Relaxed crystal structures

ScSbSe3 (R3m), relaxed in vdW-DF3-opt2:
{"group": "R3m", "cell": {"a": 3.933, "c": 28.243}, "sites": [["Sc", "3a", 0, 0, 0], ["Sb", "3a", 0, 0, 0.2015], ["Se", "3a", 0, 0, 0.3811], ["Se", "3a", 0, 0, 0.6078], ["Se", "3a", 0, 0, 0.8125]]}

GeSiSe3 (C2/m), relaxed in vdW-DF3-opt2:
{"group": "C2/m", "cell": {"a": 11.939, "b": 3.663, "c": 11.283, "beta": 90.76}, "sites": [["Ge", "4i", 0.1009, 0, 0.1169], ["Si", "4i", 0.3946, 0, 0.2975], ["Se", "4i", 0.1484, 0, 0.581], ["Se", "4i", 0.3162, 0, 0.1135], ["Se", "4i", 0.4108, 0, 0.7177]]}

GeSiSe3 (P21/c), relaxed in vdW-DF3-opt2:
{"group": "P2_1/c", "cell": {"a": 7.319, "b": 10.074, "c": 7.073, "beta": 105.2}, "sites": [["Ge", "4e", 0.8933, 0.1011, 0.7685], ["Si", "4e", 0.3228, 0.2046, 0.0186], ["Se", "4e", 0.5174, 0.2016, 0.3397], ["Se", "4e", 0.2244, 0.9953, 0.9084], ["Se", "4e", 0.0457, 0.3198, 0.9514]]}

BiInSe3 (R3m), relaxed in vdW-DF3-opt2:
{"group": "R3m", "cell": {"a": 4.076, "c": 28.174}, "sites": [["Bi", "3a", 0, 0, 0], ["In", "3a", 0, 0, 0.1994], ["Se", "3a", 0, 0, 0.3904], ["Se", "3a", 0, 0, 0.5954], ["Se", "3a", 0, 0, 0.8188]]}

InSiSe3 (P-31m), relaxed in vdW-DF3-opt2:
{"group": "P-31m", "cell": {"a": 6.549, "c": 6.691}, "sites": [["In", "2c", "1/3", "2/3", 0], ["Si", "2e", 0, 0, 0.1712], ["Se", "6k", 0.3371, 0, 0.2683]]}

InGeSe3 (P-31m), relaxed in vdW-DF3-opt2:
{"group": "P-31m", "cell": {"a": 6.638, "c": 6.71}, "sites": [["In", "2c", "1/3", "2/3", 0], ["Ge", "2e", 0, 0, 0.178], ["Se", "6k", 0.3479, 0, 0.269]]}

BiScSe3 (R3m), relaxed in vdW-DF3-opt2:
{"group": "R3m", "cell": {"a": 3.984, "c": 28.536}, "sites": [["Sc", "3a", 0, 0, 0], ["Bi", "3a", 0, 0, 0.201], ["Se", "3a", 0, 0, 0.3794], ["Se", "3a", 0, 0, 0.6089], ["Se", "3a", 0, 0, 0.8106]]}

InGeSe3 (R-3), relaxed in vdW-DF3-opt2:
{"group": "R-3", "cell": {"a": 6.639, "c": 20.068}, "sites": [["In", "6c", 0, 0, 0.3334], ["Ge", "6c", 0, 0, 0.0597], ["Se", "18f", 0.3487, 1.0006, 0.0898]]}
